Relaxed crystal structures

ScAlO3 (Pnma), relaxed in PBE:
{"group": "Pnma", "cell": {"a": 5.258, "b": 7.302, "c": 4.967}, "sites": [["Sc", "4c", 0.0682, 0.25, 0.4777], ["Al", "4a", 0, 0, 0], ["O", "4c", 0.4536, 0.25, 0.6232], ["O", "8d", 0.1949, 0.5631, 0.6922]]}

NaTaO3 (Pnma), relaxed in PBE:
{"group": "Pnma", "cell": {"a": 5.58, "b": 7.857, "c": 5.526}, "sites": [["Na", "4c", 0.0195, 0.25, 0.4966], ["Ta", "4a", 0, 0, 0], ["O", "4c", 0.4891, 0.25, 0.5625], ["O", "8d", 0.2172, 0.5319, 0.7165]]}
